Relaxed surfaces of LiNi6Ga6 (P6/mmm)

Miller indices refer to the conventional cell with roughly a = 4.9 Å, c = 8.1 Å. A slab's termination, or an adsorbate's site, needn't be the most stable one. Unless it was free, the lattice is the bulk crystal's, which may come from another functional.

A (0001) slab (12 Ga, 2 Li and 12 Ni atoms), relaxed in r2SCAN with the first 10 atoms held:
26
Lattice="4.9037 0 0 -2.4518 4.2467 0 0 0 28.6468" pbc="T T F"
Ni 2.452 0 13.094
Ni -1.226 2.123 13.094
Ni 1.226 2.123 13.094
Ga 0 0 13.525
Ga 2.452 1.416 15.122
Ga 0 2.831 15.122
Ga 0 0 16.718
Ni 2.452 0 17.149
Ni -1.226 2.123 17.149
Ni 1.226 2.123 17.149
Ga 2.452 1.416 7.024
Ga 0 2.831 7.024
Ga 0 0 8.555
Ni 2.452 0 9.085
Ni -1.226 2.123 9.085
Ni 1.226 2.123 9.085
Li 0 0 11.044
Ga 2.452 1.416 11.084
Ga 0 2.831 11.084
Li 0 0 19.249
Ga 2.452 1.416 19.155
Ga 0 2.831 19.155
Ni 2.452 0 21.084
Ni -1.226 2.123 21.084
Ni 1.226 2.123 21.084
Ga 0 0 21.709

A (0001) slab (12 Ga, 2 Li and 12 Ni atoms), relaxed in r2SCAN:
26
Lattice="4.9037 0 0 -2.4518 4.2467 0 0 0 30.2432" pbc="T T F"
Ga 2.452 1.416 7.209
Ga 0 0 8.433
Ni -1.2 2.138 9.114
Ni 1.2 2.138 9.114
Ni 0 4.217 9.114
Li 0 0 10.909
Ga 2.452 1.416 11.072
Ga 0 2.831 11.127
Ni 2.452 0.009 13.096
Ni 1.234 2.119 13.096
Ni 3.67 2.119 13.096
Ga 0 0 13.452
Ga 2.452 1.416 15.14
Ga 0 2.831 15.103
Ga 0 0 16.791
Ni -1.218 2.128 17.147
Ni 1.218 2.128 17.147
Ni 0 4.238 17.147
Ga 2.452 1.416 19.117
Ga 0 2.831 19.171
Li 0 0 19.334
Ni 2.452 0.03 21.129
Ni 1.252 2.108 21.129
Ni 3.652 2.108 21.129
Ga 0 0 21.81
Ga 0 2.831 23.034

A (10-10) slab (18 Ga, 3 Li and 18 Ni atoms), relaxed in r2SCAN with the first 13 atoms held:
39
Lattice="4.9037 0 0 0 8.0916 0 0 0 25.3846" pbc="T T F"
Li 2.452 0 11.277
Ni 0 2.018 11.277
Ga 2.452 2.449 11.277
Ga 2.452 5.642 11.277
Ni 0 6.073 11.277
Ga 0 0 12.692
Ga 0 4.046 12.692
Ni 1.226 2.018 13.4
Ni 3.678 2.018 13.4
Ni 1.226 6.073 13.4
Ni 3.678 6.073 13.4
Ga 2.452 0 14.108
Ga 2.452 4.046 14.108
Li 0 0 6.986
Ni 2.452 2.079 7.068
Ga 0 2.627 7.102
Ga 0 5.465 7.102
Ni 2.452 6.012 7.068
Ga 2.452 0 8.286
Ga 2.452 4.046 8.401
Ni 1.233 1.99 9.167
Ni 3.67 1.99 9.167
Ni 1.233 6.102 9.167
Ni 3.67 6.102 9.167
Ga 0 0 9.854
Ga 0 4.046 9.866
Li 0 0 15.422
Ni 2.452 2.005 15.54
Ga 0 2.498 15.482
Ga 0 5.594 15.482
Ni 2.452 6.087 15.54
Ga 2.452 0 17.107
Ga 2.452 4.046 17.106
Ni 1.18 2.012 17.569
Ni 3.724 2.012 17.569
Ni 1.18 6.08 17.569
Ni 3.724 6.08 17.569
Ga 0 4.046 18.149
Ga 0 0 18.214

A (10-11) slab (36 Ga, 6 Li and 36 Ni atoms), relaxed in r2SCAN:
78
Lattice="9.4615 0 0 -2.5415 9.4724 0 0 0 25.3409" pbc="T T F"
Li 5.914 9.207 6.634
Ga 3.509 3.464 7.68
Ga 2.268 8.229 7.666
Ga 1.871 0.501 8.012
Ni 1.265 2.864 8.022
Ga 0.547 5.22 7.988
Ni 0.011 7.629 8.018
Ni 5.191 5.26 8.149
Ni 6.518 0.529 8.156
Ga 8.26 2.221 8.154
Ni 5.855 2.777 8.154
Ga 6.996 6.949 8.152
Ni 4.637 7.538 8.152
Ga 7.006 4.417 9.435
Ga 5.716 9.145 9.53
Ga 4.738 1.259 9.656
Ga 3.473 6.02 9.664
Ni 0.476 1.403 9.839
Ni -0.166 3.748 9.823
Ni -0.805 6.145 9.817
Ni -1.423 8.493 9.834
Ni 4.587 3.776 9.886
Ni 3.314 8.499 9.896
Ga 2.197 3.135 10.208
Ga 0.936 7.86 10.205
Li 6.918 1.887 10.711
Li 5.676 6.566 10.712
Ga 2.193 0.587 11.421
Ga 0.913 5.322 11.421
Ni 3.925 2.323 11.74
Ni 3.291 4.694 11.748
Ni 8.003 4.691 11.689
Ni 6.749 9.42 11.708
Ni 2.652 7.055 11.759
Ni 2.015 9.424 11.754
Ga -0.431 2.425 11.925
Ga -1.697 7.158 11.929
Ga 5.649 4.054 12.062
Ga 4.38 8.79 12.069
Ga 5.648 1.516 13.272
Ga 4.379 6.253 13.279
Ga 2.263 3.148 13.412
Ga 0.997 7.881 13.416
Ni 3.279 0.886 13.633
Ni 8.013 0.882 13.587
Ni 7.376 3.251 13.582
Ni 6.737 5.612 13.593
Ni 6.102 7.983 13.601
Ni 2.024 5.615 13.652
Ga 0.914 0.247 13.92
Ga -0.347 4.984 13.92
Li 4.351 3.741 14.629
Li 3.109 8.419 14.629
Ga -0.37 2.447 15.136
Ga -1.631 7.171 15.133
Ni 6.713 1.807 15.445
Ni 1.989 1.814 15.507
Ni 1.371 4.162 15.524
Ni 5.441 6.53 15.455
Ni 0.732 6.558 15.518
Ni 0.091 8.903 15.502
Ga 6.554 4.287 15.677
Ga 5.29 9.047 15.685
Ga 4.312 1.161 15.811
Ga 3.022 5.889 15.905
Ni 6.051 0.305 17.185
Ni 5.39 2.768 17.189
Ga 3.031 3.357 17.189
Ni 4.837 5.046 17.192
Ni 4.173 7.529 17.187
Ga 1.768 8.085 17.187
Ga 1.237 0.333 17.329
Ni 0.556 2.677 17.323
Ni -0.699 7.443 17.319
Ga 0.019 5.086 17.353
Ga 7.76 2.077 17.675
Ga 6.518 6.842 17.661
Li 4.114 1.099 18.707

A (11-22) slab (30 Ga, 5 Li and 30 Ni atoms), relaxed in r2SCAN:
65
Lattice="8.4934 0 0 0 9.4615 0 0 0 24.5394" pbc="T T F"
Li 4.247 4.141 7.073
Ga 0 8.719 7.266
Ni 0 4.119 7.363
Ga 2.799 0.986 8.044
Ga 5.694 0.986 8.044
Ga 1.6 5.753 7.984
Ga 6.893 5.753 7.984
Ni 2.118 8.182 8.136
Ni 6.375 8.182 8.136
Ni 1.994 3.372 8.206
Ni 6.499 3.372 8.206
Ga 0 2.192 8.919
Ni 4.247 2.608 9.096
Ni 0 7.273 9.139
Ga 4.247 7.441 9.06
Li 0 4.473 10.022
Ga 2.898 4.414 10.135
Ga 5.596 4.414 10.135
Ni 2.141 2.038 10.216
Ni 6.353 2.038 10.216
Ni 2.141 6.762 10.152
Ni 6.352 6.762 10.152
Ga 1.416 9.114 10.213
Ga 7.077 9.114 10.213
Ga 4.247 0.998 10.982
Ni 0 1.377 11.22
Ni 4.247 6.134 11.249
Ga 0 6.496 11.486
Ni 2.134 5.453 12.234
Ni 6.359 5.453 12.234
Ni 2.134 0.763 12.305
Ni 6.359 0.763 12.305
Ga 1.386 3.108 12.27
Li 4.247 3.108 12.27
Ga 7.107 3.108 12.27
Ga 2.825 7.839 12.27
Ga 5.668 7.839 12.27
Ga 0 9.181 13.053
Ni 4.247 0.081 13.29
Ni 0 4.839 13.319
Ga 4.247 5.218 13.558
Ni 2.141 4.178 14.324
Ni 6.353 4.178 14.324
Ga 1.416 6.563 14.327
Ga 7.077 6.563 14.327
Ga 2.898 1.801 14.405
Ga 5.596 1.801 14.405
Ni 2.141 8.915 14.387
Ni 6.352 8.915 14.387
Li 0 1.743 14.517
Ni 4.247 3.607 15.444
Ni 0 8.404 15.401
Ga 4.247 8.236 15.48
Ga 0 4.024 15.621
Ni 1.994 2.844 16.334
Ni 6.499 2.844 16.334
Ni 2.118 7.495 16.403
Ni 6.375 7.495 16.403
Ga 2.799 5.229 16.496
Ga 5.694 5.229 16.496
Ga 1.6 0.462 16.556
Ga 6.893 0.462 16.556
Ni 0 2.096 17.176
Ga 0 6.958 17.273
Li 4.247 2.075 17.466

A (10-10) slab (36 Ga, 6 Li and 36 Ni atoms), relaxed in r2SCAN:
78
Lattice="4.9037 0 0 0 16.1832 0 0 0 26.8002" pbc="T T F"
Ga 0 2.042 7.089
Ni 2.452 1.961 7.103
Ga 0 6.089 7.089
Ni 2.452 6.131 7.107
Li 0 15.211 7.134
Ga 2.452 4.049 8.249
Ga 2.452 8.164 8.403
Ga 2.452 16.152 8.381
Ga 2.452 12.164 8.692
Ni 1.239 2.061 9.193
Ni 3.665 2.061 9.193
Ni 1.241 6.086 9.175
Ni 3.663 6.086 9.175
Ni 1.273 10.115 9.226
Ni 3.63 10.115 9.226
Ni 1.268 14.214 9.2
Ni 3.636 14.214 9.2
Ga 0 12.167 9.645
Ga 0 0.013 9.802
Ga 0 4.073 9.844
Ga 0 8.126 9.755
Li 2.452 0.162 11.229
Ni 0 2.007 11.275
Ga 2.452 2.643 11.304
Ga 2.452 5.51 11.295
Ni 0 6.141 11.262
Li 2.452 7.987 11.268
Ni 0 10.136 11.259
Ga 2.452 10.523 11.324
Ga 2.452 13.806 11.323
Ni 0 14.159 11.269
Ga 0 0.011 12.674
Ga 0 4.069 12.674
Ga 0 8.122 12.686
Ga 0 12.156 12.653
Ni 1.225 2.035 13.402
Ni 3.679 2.035 13.402
Ni 1.223 6.1 13.394
Ni 3.68 6.1 13.394
Ni 1.227 10.126 13.398
Ni 3.677 10.126 13.398
Ni 1.228 14.192 13.407
Ni 3.675 14.192 13.407
Ga 2.452 0.03 14.114
Ga 2.452 4.065 14.148
Ga 2.452 8.102 14.126
Ga 2.452 12.161 14.127
Ni 2.452 2.044 15.541
Ga 0 2.432 15.477
Ga 0 5.715 15.477
Ni 2.452 6.067 15.531
Ni 2.452 10.099 15.526
Ga 0 10.735 15.497
Ga 0 13.601 15.505
Ni 2.452 14.233 15.538
Li 0 16.079 15.533
Li 0 8.254 15.571
Ga 2.452 0.034 17.045
Ga 2.452 8.105 16.998
Ga 2.452 12.165 16.956
Ga 2.452 4.076 17.155
Ni 1.178 2.023 17.575
Ni 3.725 2.023 17.575
Ni 1.184 6.123 17.6
Ni 3.72 6.123 17.6
Ni 1.213 10.152 17.608
Ni 3.691 10.152 17.608
Ni 1.211 14.177 17.625
Ni 3.693 14.177 17.625
Ga 0 4.072 18.108
Ga 0 0.072 18.397
Ga 0 8.061 18.419
Ga 0 12.141 18.551
Li 2.452 7.12 19.667
Ni 0 10.052 19.697
Ga 2.452 10.134 19.712
Ni 0 14.223 19.693
Ga 2.452 14.181 19.711
